Relaxed structures: R-3m RbYS2(10-14) on Immm CsS(010)

4 cells of RbYS2(10-14) on 3 of CsS(010), with [20-2-1] along [001]; the film is strained by −0.6% and −4.9% in the plane and +1.0% along its normal. The learned potential PET-MAD placed the film on the substrate, for up to three pairs of terminations. DFT then relaxed up to 6 Å on each side of the interface, with the rest of the substrate held and the rest of the film rigid, and the same atoms of each slab alone.

The interface (30 Cs, 28 Rb, 86 S and 28 Y atoms), relaxed in r2SCAN+rVV10:
172
Lattice="0 8.8855 0 -15.3953 0 0 0 0 51.2" pbc="T T F"
S -12.821 4.446 6.81
S -7.69 4.446 6.81
S -2.558 4.446 6.81
Cs -15.386 2.439 7.74
Cs -10.254 2.439 7.74
Cs -5.122 2.439 7.74
Cs -15.387 6.444 7.747
Cs -10.256 6.444 7.747
Cs -5.124 6.444 7.747
S -12.824 4.436 8.93
S -7.692 4.436 8.93
S -2.561 4.436 8.93
S -10.262 8.881 10.322
S -5.131 8.881 10.322
S 0.001 8.881 10.322
Cs -12.827 2.075 11.429
Cs -7.696 2.075 11.429
Cs -2.564 2.075 11.429
Cs -12.824 6.81 11.434
Cs -7.692 6.81 11.434
Cs -2.56 6.81 11.434
S -10.264 0 12.439
S -5.132 0 12.439
S 0 0 12.439
S -12.829 4.443 13.999
S -7.698 4.443 13.999
S -2.566 4.443 13.999
Cs -10.264 2.35 15.052
Cs -5.132 2.35 15.052
Cs 0 2.35 15.052
Cs -10.264 6.535 15.052
Cs -5.132 6.535 15.052
Cs 0 6.535 15.052
S -12.829 4.443 16.104
S -7.698 4.443 16.104
S -2.566 4.443 16.104
S -10.264 0 17.664
S -5.132 0 17.664
S 0 0 17.664
Cs -12.829 2.095 18.677
Cs -7.704 2.101 18.708
Cs -2.559 2.099 18.706
Cs -12.828 6.821 18.677
Cs -7.699 6.793 18.732
Cs -2.563 6.789 18.735
S -15.388 0.026 19.773
S -10.27 0.033 19.774
S -5.131 8.874 19.778
S -12.819 4.521 21.188
S -7.788 4.515 21.308
S -2.477 4.507 21.313
Cs -5.13 2.379 22.265
Cs -15.352 6.498 22.331
Cs -10.306 6.504 22.323
Cs -10.27 2.342 22.4
Cs 0 2.325 22.385
Cs -5.127 6.501 22.549
S -12.85 4.16 23.259
S -7.656 4.136 23.403
S -2.596 4.13 23.411
S -14.754 7.062 25.635
S -10.829 7.06 25.629
S -6.968 7.097 25.723
S -3.212 7.098 25.721
Rb -12.792 0.805 25.853
Rb -8.873 0.801 25.935
Rb -1.31 0.8 25.94
Y -12.791 5.229 25.933
Rb -5.089 0.789 26.039
Y -8.873 5.227 26.026
Y -1.311 5.227 26.038
S -14.76 3.322 26.184
S -10.821 3.322 26.18
S -6.957 3.329 26.333
S -3.222 3.328 26.342
Y -5.089 5.271 26.273
S -12.789 5.248 28.708
S -8.938 5.255 28.764
S -1.245 5.255 28.77
S -5.092 5.271 28.907
Rb -14.703 7.802 28.939
Rb -10.874 7.802 28.935
Y -7.031 3.34 29.049
Y -14.708 3.352 28.965
Y -10.87 3.353 28.962
Rb -7.038 7.815 29.016
Rb -3.146 7.816 29.016
Y -3.153 3.34 29.052
S -12.789 1.462 29.203
S -8.95 1.456 29.228
S -1.232 1.456 29.23
S -5.092 1.454 29.255
S -14.713 3.405 31.782
S -10.865 3.405 31.782
S -7.016 3.405 31.782
S -3.167 3.405 31.782
Y -12.789 1.513 32.019
Y -8.94 1.513 32.019
Y -5.092 1.513 32.019
Y -1.243 1.513 32.019
Rb -12.79 5.956 32.018
Rb -8.941 5.956 32.018
Rb -5.092 5.956 32.018
Rb -1.243 5.956 32.018
S -14.713 8.507 32.255
S -10.865 8.507 32.255
S -7.016 8.507 32.255
S -3.167 8.507 32.255
S -12.789 1.583 34.799
S -8.94 1.583 34.799
S -5.091 1.583 34.799
S -1.243 1.583 34.799
Rb -14.714 4.133 35.034
Rb -10.865 4.133 35.034
Rb -7.016 4.133 35.034
Rb -3.167 4.133 35.034
Y -14.714 8.576 35.035
Y -10.865 8.576 35.035
Y -7.016 8.576 35.035
Y -3.167 8.576 35.035
S -12.789 6.684 35.271
S -8.94 6.684 35.271
S -5.091 6.684 35.271
S -1.242 6.684 35.271
S -14.713 8.645 37.815
S -10.865 8.645 37.815
S -7.016 8.645 37.815
S -3.167 8.645 37.815
Rb -12.79 2.31 38.051
Rb -8.941 2.31 38.051
Rb -5.092 2.31 38.051
Rb -1.243 2.31 38.051
Y -12.789 6.753 38.051
Y -8.94 6.753 38.051
Y -5.092 6.753 38.051
Y -1.243 6.753 38.051
S -14.713 4.861 38.287
S -10.865 4.861 38.287
S -7.016 4.861 38.287
S -3.167 4.861 38.287
S -12.789 6.804 40.852
S -8.941 6.804 40.852
S -5.092 6.804 40.852
S -1.243 6.804 40.852
Rb -14.711 0.426 41.097
Rb -10.862 0.426 41.097
Rb -7.013 0.426 41.097
Rb -3.165 0.426 41.097
Y -14.714 4.94 41.077
Y -10.865 4.94 41.077
Y -7.016 4.94 41.077
Y -3.167 4.94 41.077
S -12.789 3.007 41.192
S -8.94 3.007 41.192
S -5.091 3.007 41.192
S -1.242 3.007 41.192
Y -12.788 2.936 43.848
Y -8.94 2.936 43.848
Y -5.091 2.936 43.848
Y -1.242 2.936 43.848
S -14.713 4.867 43.856
S -10.864 4.867 43.856
S -7.015 4.867 43.856
S -3.167 4.867 43.856
S -14.712 1.175 44.315
S -10.863 1.175 44.315
S -7.014 1.175 44.315
S -3.165 1.175 44.315
Rb -12.784 7.437 44.391
Rb -8.935 7.437 44.391
Rb -5.086 7.437 44.391
Rb -1.237 7.437 44.391

The strained slab of R-3m RbYS2(10-14) alone (28 Rb, 56 S and 28 Y atoms), relaxed in r2SCAN+rVV10:
112
Lattice="0 8.8855 0 -15.3953 0 0 0 0 32" pbc="T T F"
Rb -5.091 0.833 6.641
Rb -12.788 0.832 6.658
Rb -8.941 0.831 6.667
Rb -1.241 0.832 6.664
S -14.713 7.093 6.734
S -10.865 7.091 6.73
S -7.016 7.093 6.732
S -3.167 7.092 6.729
S -14.714 3.403 7.189
S -10.865 3.402 7.189
S -7.016 3.402 7.188
S -3.167 3.402 7.189
Y -12.79 5.328 7.202
Y -8.94 5.328 7.202
Y -5.092 5.328 7.202
Y -1.243 5.329 7.202
S -12.789 5.26 9.849
S -8.94 5.26 9.848
S -5.091 5.26 9.848
S -1.243 5.26 9.848
Y -14.714 3.326 9.972
Y -10.865 3.326 9.972
Y -7.016 3.326 9.972
Y -3.167 3.326 9.972
Rb -14.712 7.84 9.964
Rb -10.863 7.841 9.957
Rb -7.013 7.841 9.961
Rb -3.168 7.842 9.955
S -12.789 1.463 10.186
S -8.94 1.463 10.187
S -5.092 1.464 10.186
S -1.242 1.463 10.187
S -14.714 3.41 12.757
S -10.865 3.41 12.757
S -7.016 3.41 12.757
S -3.167 3.41 12.757
Y -12.79 1.518 12.993
Y -8.941 1.518 12.993
Y -5.092 1.518 12.993
Y -1.243 1.518 12.993
Rb -12.79 5.96 12.992
Rb -8.941 5.96 12.992
Rb -5.092 5.96 12.992
Rb -1.243 5.96 12.992
S -14.714 8.511 13.229
S -10.865 8.511 13.229
S -7.016 8.511 13.229
S -3.167 8.511 13.229
S -12.789 1.587 15.773
S -8.941 1.587 15.773
S -5.092 1.587 15.773
S -1.243 1.587 15.773
Rb -14.714 4.138 16.009
Rb -10.865 4.138 16.009
Rb -7.016 4.138 16.009
Rb -3.168 4.138 16.009
Y -14.714 8.58 16.009
Y -10.865 8.58 16.009
Y -7.016 8.58 16.009
Y -3.167 8.58 16.009
S -12.789 6.688 16.245
S -8.94 6.688 16.245
S -5.092 6.688 16.245
S -1.243 6.688 16.245
S -14.714 8.65 18.789
S -10.865 8.65 18.789
S -7.016 8.65 18.789
S -3.167 8.65 18.789
Rb -12.79 2.315 19.025
Rb -8.941 2.315 19.025
Rb -5.092 2.315 19.025
Rb -1.243 2.315 19.025
Y -12.789 6.757 19.025
Y -8.941 6.757 19.025
Y -5.092 6.757 19.025
Y -1.243 6.757 19.025
S -14.714 4.865 19.261
S -10.865 4.865 19.261
S -7.016 4.865 19.261
S -3.167 4.865 19.261
S -12.79 6.808 21.826
S -8.941 6.808 21.826
S -5.092 6.808 21.826
S -1.243 6.808 21.826
Rb -14.711 0.43 22.071
Rb -10.863 0.43 22.071
Rb -7.014 0.43 22.071
Rb -3.165 0.43 22.071
Y -14.714 4.945 22.051
Y -10.865 4.945 22.051
Y -7.016 4.945 22.051
Y -3.167 4.945 22.051
S -12.789 3.012 22.166
S -8.94 3.012 22.166
S -5.091 3.012 22.166
S -1.242 3.012 22.166
Y -12.789 2.94 24.822
Y -8.94 2.94 24.822
Y -5.091 2.94 24.822
Y -1.242 2.94 24.822
S -14.713 4.872 24.83
S -10.864 4.872 24.83
S -7.016 4.872 24.83
S -3.167 4.872 24.83
S -14.712 1.179 25.289
S -10.863 1.179 25.289
S -7.014 1.179 25.289
S -3.165 1.179 25.289
Rb -12.784 7.441 25.365
Rb -8.935 7.441 25.365
Rb -5.086 7.441 25.365
Rb -1.238 7.441 25.365
